Relaxed surfaces of Hf17Ge18 (P21)

Miller indices refer to the conventional cell with roughly a = 10.4 Å, b = 5.3 Å, c = 23.9 Å, beta = 101.9°. A slab's termination, or an adsorbate's site, needn't be the most stable one. Unless it was free, the lattice is the bulk crystal's, which may come from another functional.

A (001) slab (36 Ge and 34 Hf atoms), relaxed in r2SCAN with the first 48 atoms held:
70
Lattice="5.3152 0 0 0 10.4513 0 0 0 36.7755" pbc="T T F"
Hf 1.953 6.69 10.708
Ge 1.916 9.43 10.686
Hf 0.731 1.471 10.783
Ge 0.821 4.177 10.887
Ge 3.443 8.417 12.63
Hf 3.35 0.691 12.731
Ge 4.49 3.179 12.687
Hf 4.597 5.917 12.766
Hf 1.945 3.785 13.348
Hf 0.693 9.007 13.304
Ge 0.828 1.27 13.468
Ge 1.818 6.512 13.452
Ge 4.46 0.273 15.233
Ge 3.485 5.499 15.252
Hf 4.594 2.997 15.395
Hf 3.364 8.221 15.38
Hf 1.933 0.879 15.938
Hf 0.707 6.106 15.935
Ge 0.821 8.83 16.036
Ge 1.818 3.604 16.065
Ge 3.474 2.584 17.863
Ge 4.473 7.813 17.858
Hf 4.588 0.083 17.97
Hf 3.365 5.311 17.983
Hf 0.702 3.186 18.537
Hf 1.93 8.414 18.533
Ge 1.811 0.684 18.661
Ge 0.824 5.912 18.664
Ge 4.469 4.897 20.461
Ge 3.482 10.12 20.459
Hf 3.36 2.395 20.586
Hf 4.588 7.619 20.59
Hf 0.707 0.27 21.14
Hf 1.931 5.498 21.153
Ge 0.816 2.998 21.259
Ge 1.816 8.22 21.265
Ge 4.476 1.978 23.058
Ge 3.479 7.203 23.087
Hf 4.591 4.702 23.185
Hf 3.365 9.926 23.188
Hf 1.936 2.585 23.727
Hf 0.707 7.812 23.742
Ge 0.827 0.083 23.871
Ge 1.802 5.308 23.89
Ge 3.486 4.311 25.655
Ge 4.475 9.52 25.671
Hf 4.603 1.796 25.775
Hf 3.351 7.025 25.819
Ge 3.283 3.712 7.4
Ge 4.215 8.794 7.498
Hf 3.256 6.31 7.782
Ge 0.682 7.06 8.067
Ge 1.92 1.797 8.194
Hf 0.601 4.21 8.251
Ge 3.583 0.812 9.807
Ge 4.523 6.041 10.09
Hf 3.368 3.546 10.246
Hf 4.672 8.752 10.189
Ge 1.892 2.372 26.422
Hf 0.704 4.873 26.384
Ge 0.748 7.597 26.44
Hf 1.936 10.1 26.373
Hf 3.359 4.096 28.316
Hf 4.596 9.322 28.328
Ge 3.438 1.364 28.625
Ge 4.518 6.587 28.648
Hf 0.701 2.002 28.739
Hf 1.942 7.227 28.756
Ge 0.833 4.652 29.234
Ge 1.808 9.883 29.229

A (001) slab with H added as an adsorbate (36 Ge, 1 H and 34 Hf atoms), relaxed in r2SCAN with the first 56 atoms held:
71
Lattice="5.3152 0 0 0 10.4513 0 0 0 36.7755" pbc="T T F"
Ge 0.833 4.652 6.292
Ge 1.808 9.883 6.296
Hf 0.701 2.002 6.787
Hf 1.942 7.227 6.77
Ge 3.438 1.364 6.9
Ge 4.518 6.587 6.878
Hf 3.359 4.096 7.209
Hf 4.596 9.322 7.197
Ge 1.892 2.372 9.104
Hf 0.704 4.873 9.141
Ge 0.748 7.597 9.086
Hf 1.936 10.1 9.152
Hf 3.351 7.025 9.706
Hf 4.603 1.796 9.751
Ge 3.486 4.311 9.871
Ge 4.475 9.52 9.855
Ge 1.802 5.308 11.635
Ge 0.827 0.083 11.654
Hf 1.936 2.585 11.798
Hf 0.707 7.812 11.783
Hf 4.591 4.702 12.34
Hf 3.365 9.926 12.337
Ge 3.479 7.203 12.439
Ge 4.476 1.978 12.468
Ge 0.816 2.998 14.266
Ge 1.816 8.22 14.26
Hf 0.707 0.27 14.385
Hf 1.931 5.498 14.373
Hf 3.36 2.395 14.939
Hf 4.588 7.619 14.935
Ge 4.469 4.897 15.064
Ge 3.482 10.12 15.067
Ge 1.811 0.684 16.864
Ge 0.824 5.912 16.861
Hf 0.702 3.186 16.989
Hf 1.93 8.414 16.993
Hf 3.365 5.311 17.543
Hf 4.588 0.083 17.556
Ge 3.474 2.584 17.662
Ge 4.473 7.813 17.668
Ge 1.818 3.604 19.46
Ge 0.821 8.83 19.489
Hf 1.933 0.879 19.588
Hf 0.707 6.106 19.591
Hf 4.594 2.997 20.13
Hf 3.364 8.221 20.145
Ge 4.46 0.273 20.293
Ge 3.485 5.499 20.274
Ge 0.828 1.27 22.058
Ge 1.818 6.512 22.073
Hf 1.945 3.785 22.177
Hf 0.693 9.007 22.222
Hf 3.35 0.691 22.795
Ge 4.49 3.179 22.839
Hf 4.597 5.917 22.759
Ge 3.443 8.417 22.896
Ge 0.837 4.176 24.615
Hf 0.756 1.47 24.773
Hf 1.954 6.684 24.802
Ge 1.908 9.43 24.855
Hf 3.382 3.55 25.287
Hf 4.662 8.753 25.318
Ge 4.519 6.057 25.448
Ge 3.62 0.812 25.737
Ge 1.954 1.787 27.337
Hf 0.609 4.185 27.257
Ge 0.671 7.005 27.458
Hf 3.214 6.265 27.746
Ge 4.135 8.724 28.037
Ge 3.31 3.66 28.141
H 4.883 9.737 28.92

A (001) slab with H added as an adsorbate (36 Ge, 1 H and 34 Hf atoms), relaxed in r2SCAN with the first 56 atoms held:
71
Lattice="5.3152 0 0 0 10.4513 0 0 0 36.7755" pbc="T T F"
Ge 0.833 4.652 6.292
Ge 1.808 9.883 6.296
Hf 0.701 2.002 6.787
Hf 1.942 7.227 6.77
Ge 3.438 1.364 6.9
Ge 4.518 6.587 6.878
Hf 3.359 4.096 7.209
Hf 4.596 9.322 7.197
Ge 1.892 2.372 9.104
Hf 0.704 4.873 9.141
Ge 0.748 7.597 9.086
Hf 1.936 10.1 9.152
Hf 3.351 7.025 9.706
Hf 4.603 1.796 9.751
Ge 3.486 4.311 9.871
Ge 4.475 9.52 9.855
Ge 1.802 5.308 11.635
Ge 0.827 0.083 11.654
Hf 1.936 2.585 11.798
Hf 0.707 7.812 11.783
Hf 4.591 4.702 12.34
Hf 3.365 9.926 12.337
Ge 3.479 7.203 12.439
Ge 4.476 1.978 12.468
Ge 0.816 2.998 14.266
Ge 1.816 8.22 14.26
Hf 0.707 0.27 14.385
Hf 1.931 5.498 14.373
Hf 3.36 2.395 14.939
Hf 4.588 7.619 14.935
Ge 4.469 4.897 15.064
Ge 3.482 10.12 15.067
Ge 1.811 0.684 16.864
Ge 0.824 5.912 16.861
Hf 0.702 3.186 16.989
Hf 1.93 8.414 16.993
Hf 3.365 5.311 17.543
Hf 4.588 0.083 17.556
Ge 3.474 2.584 17.662
Ge 4.473 7.813 17.668
Ge 1.818 3.604 19.46
Ge 0.821 8.83 19.489
Hf 1.933 0.879 19.588
Hf 0.707 6.106 19.591
Hf 4.594 2.997 20.13
Hf 3.364 8.221 20.145
Ge 4.46 0.273 20.293
Ge 3.485 5.499 20.274
Ge 0.828 1.27 22.058
Ge 1.818 6.512 22.073
Hf 1.945 3.785 22.177
Hf 0.693 9.007 22.222
Hf 3.35 0.691 22.795
Ge 4.49 3.179 22.839
Hf 4.597 5.917 22.759
Ge 3.443 8.417 22.896
Ge 0.842 4.178 24.616
Hf 0.754 1.472 24.777
Hf 1.966 6.694 24.811
Ge 1.885 9.427 24.893
Hf 3.386 3.552 25.284
Hf 4.638 8.728 25.347
Ge 4.542 6.037 25.42
Ge 3.605 0.807 25.716
Ge 1.978 1.79 27.339
Hf 0.622 4.182 27.261
Ge 0.692 6.968 27.504
Hf 3.284 6.326 27.714
Ge 3.304 3.712 28.126
Ge 4.594 8.966 28.201
H 3.343 8.005 28.786

A (001) slab with H added as an adsorbate (36 Ge, 1 H and 34 Hf atoms), relaxed in r2SCAN with the first 56 atoms held:
71
Lattice="5.3152 0 0 0 10.4513 0 0 0 36.7755" pbc="T T F"
Ge 0.833 4.652 6.292
Ge 1.808 9.883 6.296
Hf 0.701 2.002 6.787
Hf 1.942 7.227 6.77
Ge 3.438 1.364 6.9
Ge 4.518 6.587 6.878
Hf 3.359 4.096 7.209
Hf 4.596 9.322 7.197
Ge 1.892 2.372 9.104
Hf 0.704 4.873 9.141
Ge 0.748 7.597 9.086
Hf 1.936 10.1 9.152
Hf 3.351 7.025 9.706
Hf 4.603 1.796 9.751
Ge 3.486 4.311 9.871
Ge 4.475 9.52 9.855
Ge 1.802 5.308 11.635
Ge 0.827 0.083 11.654
Hf 1.936 2.585 11.798
Hf 0.707 7.812 11.783
Hf 4.591 4.702 12.34
Hf 3.365 9.926 12.337
Ge 3.479 7.203 12.439
Ge 4.476 1.978 12.468
Ge 0.816 2.998 14.266
Ge 1.816 8.22 14.26
Hf 0.707 0.27 14.385
Hf 1.931 5.498 14.373
Hf 3.36 2.395 14.939
Hf 4.588 7.619 14.935
Ge 4.469 4.897 15.064
Ge 3.482 10.12 15.067
Ge 1.811 0.684 16.864
Ge 0.824 5.912 16.861
Hf 0.702 3.186 16.989
Hf 1.93 8.414 16.993
Hf 3.365 5.311 17.543
Hf 4.588 0.083 17.556
Ge 3.474 2.584 17.662
Ge 4.473 7.813 17.668
Ge 1.818 3.604 19.46
Ge 0.821 8.83 19.489
Hf 1.933 0.879 19.588
Hf 0.707 6.106 19.591
Hf 4.594 2.997 20.13
Hf 3.364 8.221 20.145
Ge 4.46 0.273 20.293
Ge 3.485 5.499 20.274
Ge 0.828 1.27 22.058
Ge 1.818 6.512 22.073
Hf 1.945 3.785 22.177
Hf 0.693 9.007 22.222
Hf 3.35 0.691 22.795
Ge 4.49 3.179 22.839
Hf 4.597 5.917 22.759
Ge 3.443 8.417 22.896
Ge 0.805 4.174 24.625
Hf 0.768 1.465 24.785
Hf 1.956 6.668 24.813
Ge 1.908 9.413 24.869
Hf 3.36 3.547 25.246
Hf 4.656 8.763 25.312
Ge 4.521 6.041 25.479
Ge 3.594 0.829 25.707
Hf 0.785 4.36 27.319
Ge 1.941 1.819 27.376
Ge 0.695 7.232 27.351
Hf 3.213 6.161 27.811
Ge 3.689 3.461 27.996
Ge 4.118 8.694 28.027
H 1.805 5.174 28.791

A (001) slab with H added as an adsorbate (36 Ge, 1 H and 34 Hf atoms), relaxed in r2SCAN with the first 56 atoms held:
71
Lattice="5.3152 0 0 0 10.4513 0 0 0 36.7755" pbc="T T F"
Ge 0.833 4.652 6.292
Ge 1.808 9.883 6.296
Hf 0.701 2.002 6.787
Hf 1.942 7.227 6.77
Ge 3.438 1.364 6.9
Ge 4.518 6.587 6.878
Hf 3.359 4.096 7.209
Hf 4.596 9.322 7.197
Ge 1.892 2.372 9.104
Hf 0.704 4.873 9.141
Ge 0.748 7.597 9.086
Hf 1.936 10.1 9.152
Hf 3.351 7.025 9.706
Hf 4.603 1.796 9.751
Ge 3.486 4.311 9.871
Ge 4.475 9.52 9.855
Ge 1.802 5.308 11.635
Ge 0.827 0.083 11.654
Hf 1.936 2.585 11.798
Hf 0.707 7.812 11.783
Hf 4.591 4.702 12.34
Hf 3.365 9.926 12.337
Ge 3.479 7.203 12.439
Ge 4.476 1.978 12.468
Ge 0.816 2.998 14.266
Ge 1.816 8.22 14.26
Hf 0.707 0.27 14.385
Hf 1.931 5.498 14.373
Hf 3.36 2.395 14.939
Hf 4.588 7.619 14.935
Ge 4.469 4.897 15.064
Ge 3.482 10.12 15.067
Ge 1.811 0.684 16.864
Ge 0.824 5.912 16.861
Hf 0.702 3.186 16.989
Hf 1.93 8.414 16.993
Hf 3.365 5.311 17.543
Hf 4.588 0.083 17.556
Ge 3.474 2.584 17.662
Ge 4.473 7.813 17.668
Ge 1.818 3.604 19.46
Ge 0.821 8.83 19.489
Hf 1.933 0.879 19.588
Hf 0.707 6.106 19.591
Hf 4.594 2.997 20.13
Hf 3.364 8.221 20.145
Ge 4.46 0.273 20.293
Ge 3.485 5.499 20.274
Ge 0.828 1.27 22.058
Ge 1.818 6.512 22.073
Hf 1.945 3.785 22.177
Hf 0.693 9.007 22.222
Hf 3.35 0.691 22.795
Ge 4.49 3.179 22.839
Hf 4.597 5.917 22.759
Ge 3.443 8.417 22.896
Ge 0.827 4.202 24.602
Ge 1.799 9.467 24.749
Hf 0.756 1.528 24.779
Hf 1.933 6.692 24.801
Hf 3.366 3.575 25.268
Hf 4.571 8.74 25.434
Ge 4.507 6.037 25.452
Ge 3.642 0.864 25.709
Hf 0.642 4.19 27.249
Ge 2.112 8.929 27.212
Ge 1.987 1.822 27.325
Ge 0.528 6.971 27.459
Hf 3.174 6.39 27.841
Ge 3.331 3.729 28.115
H 3.176 7.183 29.511

A (001) slab with N added as an adsorbate (36 Ge, 34 Hf and 1 N atoms), relaxed in r2SCAN with the first 56 atoms held:
71
Lattice="5.3152 0 0 0 10.4513 0 0 0 36.7755" pbc="T T F"
Ge 0.833 4.652 6.292
Ge 1.808 9.883 6.296
Hf 0.701 2.002 6.787
Hf 1.942 7.227 6.77
Ge 3.438 1.364 6.9
Ge 4.518 6.587 6.878
Hf 3.359 4.096 7.209
Hf 4.596 9.322 7.197
Ge 1.892 2.372 9.104
Hf 0.704 4.873 9.141
Ge 0.748 7.597 9.086
Hf 1.936 10.1 9.152
Hf 3.351 7.025 9.706
Hf 4.603 1.796 9.751
Ge 3.486 4.311 9.871
Ge 4.475 9.52 9.855
Ge 1.802 5.308 11.635
Ge 0.827 0.083 11.654
Hf 1.936 2.585 11.798
Hf 0.707 7.812 11.783
Hf 4.591 4.702 12.34
Hf 3.365 9.926 12.337
Ge 3.479 7.203 12.439
Ge 4.476 1.978 12.468
Ge 0.816 2.998 14.266
Ge 1.816 8.22 14.26
Hf 0.707 0.27 14.385
Hf 1.931 5.498 14.373
Hf 3.36 2.395 14.939
Hf 4.588 7.619 14.935
Ge 4.469 4.897 15.064
Ge 3.482 10.12 15.067
Ge 1.811 0.684 16.864
Ge 0.824 5.912 16.861
Hf 0.702 3.186 16.989
Hf 1.93 8.414 16.993
Hf 3.365 5.311 17.543
Hf 4.588 0.083 17.556
Ge 3.474 2.584 17.662
Ge 4.473 7.813 17.668
Ge 1.818 3.604 19.46
Ge 0.821 8.83 19.489
Hf 1.933 0.879 19.588
Hf 0.707 6.106 19.591
Hf 4.594 2.997 20.13
Hf 3.364 8.221 20.145
Ge 4.46 0.273 20.293
Ge 3.485 5.499 20.274
Ge 0.828 1.27 22.058
Ge 1.818 6.512 22.073
Hf 1.945 3.785 22.177
Hf 0.693 9.007 22.222
Hf 3.35 0.691 22.795
Ge 4.49 3.179 22.839
Hf 4.597 5.917 22.759
Ge 3.443 8.417 22.896
Ge 0.802 4.171 24.663
Hf 0.765 1.471 24.774
Hf 1.957 6.672 24.801
Ge 1.929 9.416 24.856
Hf 3.357 3.547 25.253
Hf 4.679 8.758 25.3
Ge 4.514 6.037 25.473
Ge 3.609 0.843 25.696
Ge 1.95 1.735 27.335
Ge 0.71 7.21 27.328
Hf 0.78 4.295 27.423
Hf 3.259 6.265 27.877
Ge 4.167 8.844 27.961
Ge 3.561 3.392 28.228
N 2.241 4.769 28.728

A (001) slab with N added as an adsorbate (36 Ge, 34 Hf and 1 N atoms), relaxed in r2SCAN with the first 58 atoms held:
71
Lattice="5.3152 0 0 0 10.4513 0 0 0 36.7755" pbc="T T F"
Ge 3.283 3.712 6.15
Ge 4.215 8.794 6.248
Hf 3.256 6.31 6.532
Ge 0.682 7.06 6.817
Ge 1.92 1.797 6.944
Hf 0.601 4.21 7.001
Ge 3.583 0.812 8.557
Ge 4.523 6.041 8.84
Hf 4.672 8.752 8.939
Hf 3.368 3.546 8.996
Ge 1.916 9.43 9.436
Hf 0.731 1.471 9.533
Hf 1.953 6.69 9.458
Ge 0.821 4.177 9.637
Ge 4.49 3.179 11.437
Ge 3.443 8.417 11.38
Hf 3.35 0.691 11.481
Hf 4.597 5.917 11.516
Hf 1.945 3.785 12.098
Hf 0.693 9.007 12.054
Ge 0.828 1.27 12.218
Ge 1.818 6.512 12.202
Ge 4.46 0.273 13.983
Ge 3.485 5.499 14.002
Hf 4.594 2.997 14.145
Hf 3.364 8.221 14.13
Hf 1.933 0.879 14.688
Hf 0.707 6.106 14.685
Ge 1.818 3.604 14.815
Ge 0.821 8.83 14.786
Ge 3.474 2.584 16.613
Ge 4.473 7.813 16.608
Hf 4.588 0.083 16.72
Hf 3.365 5.311 16.733
Hf 0.702 3.186 17.287
Hf 1.93 8.414 17.283
Ge 1.811 0.684 17.411
Ge 0.824 5.912 17.414
Ge 4.469 4.897 19.211
Ge 3.482 10.12 19.209
Hf 3.36 2.395 19.336
Hf 4.588 7.619 19.34
Hf 0.707 0.27 19.89
Hf 1.931 5.498 19.903
Ge 0.816 2.998 20.009
Ge 1.816 8.22 20.015
Ge 4.476 1.978 21.808
Ge 3.479 7.203 21.837
Hf 4.591 4.702 21.935
Hf 3.365 9.926 21.938
Hf 1.936 2.585 22.477
Hf 0.707 7.812 22.492
Ge 0.827 0.083 22.621
Ge 1.802 5.308 22.64
Ge 3.486 4.311 24.405
Ge 4.475 9.52 24.421
Hf 4.603 1.796 24.525
Hf 3.351 7.025 24.569
Hf 0.711 4.878 25.128
Hf 1.923 10.104 25.117
Ge 1.87 2.382 25.179
Ge 0.751 7.597 25.188
Hf 4.591 9.336 27.064
Ge 3.364 1.286 27.192
Hf 3.493 4.064 27.172
Ge 4.532 6.641 27.311
Hf 1.963 7.277 27.519
Hf 0.664 2.071 27.58
Ge 1.77 9.885 28.024
Ge 1.055 4.805 28.149
N 4.974 3.566 28.521

A (001) slab (36 Ge and 34 Hf atoms), relaxed in r2SCAN with the first 56 atoms held:
70
Lattice="5.3152 0 0 0 10.4513 0 0 0 36.7755" pbc="T T F"
Ge 0.833 4.652 6.292
Ge 1.808 9.883 6.296
Hf 0.701 2.002 6.787
Hf 1.942 7.227 6.77
Ge 3.438 1.364 6.9
Ge 4.518 6.587 6.878
Hf 3.359 4.096 7.209
Hf 4.596 9.322 7.197
Ge 1.892 2.372 9.104
Hf 0.704 4.873 9.141
Ge 0.748 7.597 9.086
Hf 1.936 10.1 9.152
Hf 3.351 7.025 9.706
Hf 4.603 1.796 9.751
Ge 3.486 4.311 9.871
Ge 4.475 9.52 9.855
Ge 1.802 5.308 11.635
Ge 0.827 0.083 11.654
Hf 1.936 2.585 11.798
Hf 0.707 7.812 11.783
Hf 4.591 4.702 12.34
Hf 3.365 9.926 12.337
Ge 3.479 7.203 12.439
Ge 4.476 1.978 12.468
Ge 0.816 2.998 14.266
Ge 1.816 8.22 14.26
Hf 0.707 0.27 14.385
Hf 1.931 5.498 14.373
Hf 3.36 2.395 14.939
Hf 4.588 7.619 14.935
Ge 4.469 4.897 15.064
Ge 3.482 10.12 15.067
Ge 1.811 0.684 16.864
Ge 0.824 5.912 16.861
Hf 0.702 3.186 16.989
Hf 1.93 8.414 16.993
Hf 3.365 5.311 17.543
Hf 4.588 0.083 17.556
Ge 3.474 2.584 17.662
Ge 4.473 7.813 17.668
Ge 1.818 3.604 19.46
Ge 0.821 8.83 19.489
Hf 1.933 0.879 19.588
Hf 0.707 6.106 19.591
Hf 4.594 2.997 20.13
Hf 3.364 8.221 20.145
Ge 4.46 0.273 20.293
Ge 3.485 5.499 20.274
Ge 0.828 1.27 22.058
Ge 1.818 6.512 22.073
Hf 1.945 3.785 22.177
Hf 0.693 9.007 22.222
Hf 3.35 0.691 22.795
Ge 4.49 3.179 22.839
Hf 4.597 5.917 22.759
Ge 3.443 8.417 22.896
Ge 0.834 4.179 24.617
Hf 0.758 1.471 24.774
Hf 1.961 6.68 24.806
Ge 1.917 9.427 24.868
Hf 3.38 3.547 25.282
Hf 4.674 8.751 25.333
Ge 4.535 6.041 25.432
Ge 3.596 0.812 25.724
Hf 0.616 4.212 27.263
Ge 1.945 1.802 27.353
Ge 0.689 7.06 27.454
Hf 3.265 6.318 27.739
Ge 4.224 8.804 28.024
Ge 3.297 3.722 28.128
